Relaxed point defects in CoSi (P213)

Each is one defect in a periodic cell, named by the atoms that it adds and removes. Nearby atoms may have rearranged, and its site needn't be the most stable one. Unless it was free, the lattice is the bulk crystal's, which may come from another functional.

One interstitial O atom (Co32OSi32, net moment 1.4 μB), relaxed in r2SCAN with the lattice free:
65
Lattice="8.7972 0.0391 -0.0241 0.0391 8.831 0.0086 8.8121 8.8787 8.8192" pbc="T T T"
Si 2.634 8.378 0.346
Co 4.865 0.472 0.432
Si 7.033 4.03 0.397
Si 2.682 4.057 0.378
Co 4.911 4.938 0.434
Si 7.04 8.436 0.381
Co 0.48 4.848 0.461
Co 0.488 9.27 0.454
Si 1.777 2.038 1.564
Co 8.383 2.684 1.737
Co 4.073 2.817 1.674
Co 3.955 7.125 1.734
Co 8.324 7.075 1.689
Si 6.226 1.844 1.75
Si 1.824 6.147 1.777
Si 6.196 6.239 1.789
Si 4.025 4.881 2.62
Si 8.389 4.854 2.604
Si 8.388 9.265 2.594
Si 4.207 9.379 2.587
O 11.326 9.767 2.587
Co 6.176 3.992 2.653
Co 10.562 4.009 2.673
Co 10.37 8.188 2.654
Co 6.203 8.388 2.66
Co 7.045 6.186 3.947
Co 7.089 10.611 3.949
Co 11.482 6.203 3.952
Si 9.165 7.019 4.029
Si 4.794 7.082 3.985
Si 4.854 11.496 3.987
Si 9.237 11.5 4.023
Co 11.459 10.755 4.219
Si 7.015 8.449 4.817
Co 13.628 9.35 4.818
Si 7.043 12.864 4.822
Co 4.872 4.912 4.873
Si 11.382 8.415 4.862
Co 9.269 9.319 4.883
Si 11.449 12.942 4.865
Co 9.274 13.744 4.884
Si 14.984 6.284 6.174
Co 8.327 7.12 6.16
Co 12.755 7.134 6.151
Si 6.205 10.65 6.189
Co 8.341 11.534 6.161
Co 12.799 11.578 6.165
Si 10.621 15.083 6.201
Si 10.566 10.682 6.259
Co 14.936 8.446 7.032
Si 8.384 9.267 7.025
Si 12.793 9.304 6.999
Si 8.416 13.696 7.03
Si 12.845 13.735 7.012
Co 10.527 8.394 7.066
Co 10.576 12.851 7.089
Co 14.975 12.854 7.057
Co 11.484 10.637 8.34
Co 15.879 10.645 8.334
Co 11.504 15.048 8.341
Co 15.892 15.057 8.331
Si 9.192 11.505 8.36
Si 13.663 11.517 8.375
Si 9.245 15.89 8.413
Si 13.659 15.943 8.394
